Relaxed structures: amorphous Fe58B24Co18

A learned potential made each cell by melting and quenching, and DFT then relaxed it at 0 K.

A cell of the glass, with its volume free (24 B, 18 Co and 58 Fe atoms), relaxed in r2SCAN:
100
Lattice="10.0342 0 0 0 10.0342 0 0 0 10.0342" pbc="T T T"
Fe 4.422 1.102 0.21
B 5.761 9.541 0.319
Co 2.213 1.889 0.491
Fe 2.002 7.211 0.551
Co 5.86 7.415 0.657
Fe 3.893 8.604 0.729
Co 6.725 1.34 0.908
Fe 9.741 7.903 0.902
Fe 7.619 8.911 0.892
Co 0.125 2.855 1.005
Co 1.675 9.608 0.986
Fe 9.515 0.459 1.144
Fe 0.561 5.192 1.168
Fe 3.571 5.666 1.284
Co 7.966 6.093 1.413
Fe 4.581 3.217 1.502
Fe 7.064 3.789 1.606
B 8.366 2.186 1.757
B 1.255 1.275 2.195
Fe 2.028 3.312 2.443
Co 5.637 5.64 2.428
B 1.158 7.585 2.429
Fe 5.44 9.544 2.364
B 4.817 7.508 2.527
Fe 3.279 0.782 2.601
B 8.82 8.759 2.623
Co 2.951 8.255 2.826
Fe 7.881 0.471 2.981
B 3.79 4.485 3.04
Co 5.693 1.734 3.077
Fe 9.287 4.389 3.124
Fe 1.773 5.651 3.226
Fe 9.426 6.874 3.185
Fe 6.983 7.749 3.154
Fe 9.753 2.035 3.275
Fe 0.579 9.587 3.348
B 7.655 2.74 3.352
B 7.499 5.627 3.394
B 3.809 2.691 3.534
Fe 5.62 3.838 4.007
Fe 3.865 6.359 4.107
B 0.938 3.622 4.216
B 6.43 9.814 4.273
Fe 1.796 1.708 4.537
Co 4.852 8.569 4.534
Fe 1.167 7.556 4.744
Co 2.869 4.06 4.825
Fe 2.725 9.48 4.823
Fe 6.033 6.108 4.923
Fe 8.59 8.978 4.855
B 9.56 0.811 4.991
Fe 4.511 1.355 5.144
Fe 7.27 1.647 5.073
Co 7.695 4.298 5.083
Fe 0.439 5.272 5.315
Fe 8.335 6.569 5.312
B 6.757 8.092 5.261
Fe 9.397 2.867 5.444
B 2.352 6.021 5.527
Fe 5.674 3.46 6.333
Fe 0.547 9.404 6.329
Fe 6.187 9.819 6.322
Fe 4.148 5.466 6.443
B 0.463 1.43 6.476
B 4.152 9.504 6.492
Co 1.334 3.256 6.604
Fe 2.454 0.861 6.743
Fe 5.276 7.518 6.668
Fe 2.81 7.83 6.761
Fe 8.553 0.788 6.988
Co 9.861 7.252 6.955
B 6.503 1.627 7.096
Fe 3.529 3.202 7.141
Fe 7.774 3.136 7.344
Co 9.316 4.861 7.32
Co 7.589 8.176 7.256
Fe 6.732 5.42 7.483
Co 1.895 5.492 7.5
B 9.665 2.611 7.629
Fe 4.619 1.201 7.774
B 4.93 4.462 8.1
B 2.67 2.042 8.568
B 6.064 7.098 8.583
Co 1.115 8.373 8.645
Fe 4.918 8.826 8.567
Fe 0.655 1.107 8.674
Fe 6.831 0.298 8.762
Fe 4.056 6.3 8.805
B 3.047 7.989 8.926
Fe 9.061 9.261 8.855
Fe 2.759 9.981 8.861
Fe 6.009 2.905 9.014
Fe 0.999 3.689 9.018
Fe 0.211 6.208 9.096
Fe 8.002 6.892 9.187
Fe 8.524 2.001 9.466
Fe 3.484 3.824 9.468
Fe 8.424 4.44 9.56
B 2.142 5.386 9.642
Fe 5.917 5.191 9.93

A cell of the glass, with its volume free (24 B, 18 Co and 58 Fe atoms), relaxed in r2SCAN:
100
Lattice="10.0495 0 0 0 10.0495 0 0 0 10.0495" pbc="T T T"
Co 4.595 6.978 0.021
Fe 8.87 4.054 0.326
Fe 1.311 10.029 0.369
Fe 9.045 1.622 0.47
Fe 4.657 3.83 0.539
Fe 2.455 5.975 0.542
Fe 9.268 6.458 0.459
B 2.359 3.62 0.63
Fe 5.635 9.433 0.607
Fe 3.267 1.502 0.84
Fe 6.66 5.662 0.808
B 5.361 1.495 0.868
B 5.93 7.552 1.559
Fe 0.778 7.959 1.618
Fe 3.529 8.514 1.692
Co 7.101 0.943 1.819
Fe 0.628 4.718 1.862
Co 1.183 2.014 1.958
B 8.402 5.371 2.018
Fe 7.933 8.214 2.112
Fe 9.619 0.028 2.226
B 4.782 0.494 2.174
Co 7.169 3.726 2.186
Co 4.424 6.313 2.224
Fe 3.159 4.12 2.517
B 5.395 4.615 2.543
Fe 5.142 2.556 2.623
Fe 9.006 2.365 2.761
Fe 2.119 6.403 2.965
Fe 1.919 9.677 3.024
Co 9.532 6.675 3.111
Co 6.788 6.186 3.205
Fe 5.756 8.837 3.25
Fe 2.928 1.826 3.543
B 7.021 2.129 3.627
B 4.006 9.979 3.552
Fe 7.859 0.205 3.961
Fe 0.838 3.315 3.965
Fe 8.664 4.594 3.987
B 0.591 5.348 4.193
Fe 3.526 7.984 4.287
Fe 9.881 8.712 4.309
Fe 0.468 1.02 4.367
B 4.114 3.451 4.365
Fe 4.711 5.525 4.412
Co 6.312 3.784 4.658
Fe 5.016 1.665 4.882
Fe 7.754 8.026 4.932
Fe 2.443 4.7 5.013
B 1.768 8.973 5.045
Co 1.423 7.009 5.108
Co 8.683 2.53 5.162
B 7.023 5.862 5.204
B 6.983 1.541 5.303
Fe 5.557 7.549 5.533
Fe 3.445 10.046 5.538
Fe 9.285 6.268 5.612
Fe 2.343 2.249 5.965
Fe 8.6 0.421 6.254
Fe 0.363 4.119 6.283
Co 0.995 0.084 6.435
B 0.172 1.961 6.399
Co 4.253 3.585 6.418
Fe 7.944 4.381 6.409
Fe 3.569 6.279 6.415
Fe 6.059 10.029 6.428
Fe 5.738 5.201 6.814
B 4.255 1.464 6.906
Fe 9.865 8.156 6.994
Fe 2.592 8.386 7.015
Fe 6.499 2.469 7.112
B 2.37 4.208 7.132
Fe 7.433 6.741 7.187
Fe 1.413 6.099 7.267
B 4.251 9.779 7.556
B 1.165 2.699 7.704
Co 7.698 8.91 7.71
Fe 4.961 7.714 7.835
Fe 2.49 0.827 8.145
Fe 8.985 2.887 8.089
Fe 9.261 5.571 8.183
Fe 9.869 0.714 8.354
B 1.22 9.252 8.362
B 5.275 3.455 8.471
B 5.808 9.423 8.537
Fe 3.18 2.963 8.618
Fe 3.966 5.205 8.554
B 2.963 7.014 8.617
Co 7.106 4.594 8.702
B 5.935 6.176 8.739
B 8.874 7.503 8.712
Fe 7.401 0.798 8.841
Fe 4.979 1.258 8.909
Fe 1.171 4.532 9.026
Co 1.003 7.483 9.211
Co 3.276 8.962 9.363
Co 1.083 2.319 9.714
Fe 6.981 7.721 9.652
Co 6.759 2.705 9.946
Fe 9.025 9.12 10.032

A cell of the glass, with its volume free (24 B, 18 Co and 58 Fe atoms), relaxed in r2SCAN:
100
Lattice="10.0309 0 0 0 10.0309 0 0 0 10.0309" pbc="T T T"
B 5.826 4.774 0.071
Fe 0.45 8.645 0.135
Fe 9.966 4.765 0.164
Fe 6.843 9.995 0.181
Fe 3.914 3.548 0.267
Fe 3.275 7.576 0.39
Fe 9.162 2.214 0.549
B 2.405 9.502 0.477
B 9.02 10.007 0.7
Fe 7.994 7.762 0.777
Co 5.135 1.734 1.207
Fe 7.745 5.134 1.337
Fe 1.466 3.254 1.448
Fe 1.027 0.766 1.537
Fe 2.354 5.495 1.499
Fe 0.044 6.784 1.506
B 5.905 3.686 1.598
Co 4.887 5.641 1.602
B 3.087 2.037 1.683
Fe 5.151 8.218 1.784
B 9.297 3.749 1.91
B 5.854 0.146 2.074
Fe 7.863 0.953 2.12
B 7.654 3.125 2.099
B 6.585 6.76 2.08
Fe 1.862 8.369 2.113
Fe 3.559 0.135 2.239
B 3.569 6.986 2.373
Co 9.503 8.911 2.571
Fe 4.113 3.431 2.899
Fe 7.208 8.725 2.865
Fe 0.338 5.036 2.955
Fe 9.7 2.127 3.227
Fe 6.425 4.777 3.293
B 2.037 3.986 3.413
Fe 8.285 6.67 3.409
Co 2.151 1.961 3.585
Fe 6.313 2.188 3.579
Co 3.252 5.564 3.731
Fe 5.41 6.889 3.978
Fe 1.131 7.035 4.001
Co 3.305 8.139 3.953
Fe 5.344 9.716 3.987
Co 1.133 9.827 4.02
Fe 8.545 4.138 4.131
B 3.2 0.005 4.458
Fe 8.473 0.297 4.572
Fe 4.325 1.67 4.874
B 6.815 3.537 5.026
B 0.329 1.412 5.053
B 7.001 5.903 5.141
Fe 5.145 4.651 5.242
Fe 1.05 4.834 5.214
Fe 9.55 8.348 5.215
Fe 3.017 3.586 5.359
Fe 7.078 8.065 5.382
Co 9.1 6.118 5.574
Co 2.237 1.082 5.876
Fe 8.385 2.29 5.854
Fe 3.237 6.386 5.894
Fe 4.682 8.547 5.873
Co 6.47 0.355 5.979
Fe 2.106 8.661 6.009
B 0.998 6.788 6.12
B 9.361 4.12 6.169
Fe 5.83 2.489 6.448
Fe 0.874 2.843 6.613
Co 7.48 4.558 6.618
Fe 0.016 0.318 6.799
B 8.217 9.229 6.75
Fe 5.658 6.386 6.924
B 4.059 4.777 6.967
Fe 4 0.379 7.321
Co 2.134 4.907 7.538
B 2.014 7.089 7.518
Fe 7.896 7.11 7.509
Fe 0.106 7.992 7.606
Fe 3.443 2.825 7.674
Fe 9.907 5.425 7.74
B 1.913 1.269 7.853
B 7.119 2.986 7.925
Fe 6.218 8.972 7.865
Co 7.807 1.079 8.005
Fe 3.954 7.837 7.989
Co 9.079 3.178 8.198
Fe 5.543 4.174 8.215
Fe 2.111 9.239 8.46
Co 5.484 1.582 8.711
Co 8.52 9.046 8.872
Fe 7.677 5.164 8.962
Fe 3.878 5.602 9.035
Co 0.25 0.758 9.076
Fe 1.226 2.9 9.058
Co 1.44 6.579 9.338
B 9.347 6.86 9.355
B 2.017 4.653 9.673
Fe 5.914 6.994 9.674
Fe 2.903 1.318 9.751
Fe 4.52 9.554 9.769
Fe 6.946 2.93 9.989

A cell of the glass, with its volume free (24 B, 18 Co and 58 Fe atoms), relaxed in r2SCAN:
100
Lattice="10.0515 0 0 0 10.0515 0 0 0 10.0515" pbc="T T T"
Co 9.466 8.793 0.014
Fe 5.69 0.325 0.077
Fe 1.31 2.789 0.13
B 8.052 0.435 0.254
Fe 9.515 4.863 0.262
B 10.036 6.86 0.263
Fe 1.789 5.612 0.445
Fe 3.46 1.56 0.601
Fe 9.021 2.467 0.918
Co 1.532 9.924 1.001
Fe 5.217 3.077 1.25
Fe 7.369 8.732 1.232
Co 5.084 8.067 1.336
Fe 4.438 5.568 1.386
B 8.705 7.02 1.379
Co 6.767 6.367 1.458
Fe 2.755 7.603 1.549
Co 7.111 1.204 1.823
Fe 2.887 3.7 1.81
Fe 9.46 0.268 1.941
B 7.318 3.186 1.872
B 5.15 1.174 2.124
B 6.27 4.569 2.164
Fe 0.604 3.895 2.298
Co 0.332 6.481 2.281
Fe 3.687 9.732 2.528
B 5.886 9.697 2.452
Co 8.414 4.794 2.571
Co 1.478 1.602 2.701
Fe 1.227 8.689 3.1
Fe 2.42 5.786 3.195
Co 8.941 8.198 3.189
Fe 3.752 2.015 3.287
Fe 8.748 2.42 3.319
Fe 4.643 6.851 3.514
Fe 6.199 2.732 3.586
Fe 6.635 8.107 3.578
B 3.12 8.108 3.692
B 2.148 3.647 3.784
Fe 4.293 4.28 3.856
Co 6.527 5.485 3.939
Fe 7.732 0.22 4.007
Co 0.106 0.428 4.261
Fe 0.349 5.134 4.332
B 0.384 7.124 4.345
Fe 5.23 0.472 4.578
Fe 0.48 2.854 4.801
Fe 2.52 9.809 4.814
Fe 8.305 4.073 5.142
Co 2.638 2.121 5.25
Fe 8.41 6.807 5.228
B 8.976 1.633 5.332
B 6.144 4.013 5.254
B 6.222 7.001 5.291
Fe 2.412 7.077 5.316
Fe 4.588 8.333 5.521
Co 7.061 1.986 5.675
Fe 0.137 8.68 5.687
Fe 2.445 4.459 5.801
Fe 4.722 2.734 6.041
B 6.909 5.487 5.994
Fe 4.732 5.566 6.043
Fe 6.99 8.929 6.043
B 0.165 4.326 6.241
Fe 0.945 0.874 6.568
Fe 0.506 6.321 6.554
Co 3.648 0.512 6.686
B 1.227 2.955 6.682
Co 8.638 0.276 6.842
Co 9.171 2.741 7.057
B 4.001 7.209 7.125
Fe 2.339 8.583 7.16
Fe 6.539 3.874 7.324
Co 5.961 0.873 7.377
Fe 6.376 6.987 7.466
B 4.246 4.171 7.559
Fe 8.532 5.213 7.619
Fe 9.029 7.822 7.644
Fe 2.7 5.786 7.787
Fe 2.895 2.551 7.872
B 0.361 9.335 7.897
Fe 4.918 8.904 8.025
B 0.822 2.258 8.226
Fe 0.849 4.335 8.205
B 4.089 0.793 8.684
B 0.222 6.215 8.728
Fe 7.353 9.226 8.696
Fe 1.958 0.468 8.751
Fe 7.523 1.902 8.845
Fe 5.145 2.604 8.819
Fe 9.663 0.878 9.079
B 9.399 3.125 9.054
Fe 5.558 5.348 9.065
Fe 3.893 7.06 9.333
Fe 1.483 7.926 9.271
Fe 7.929 6.765 9.485
Fe 3.449 4.189 9.571
B 6.047 7.659 9.624
Fe 7.27 4.067 10.046
Co 3.516 9.257 9.956
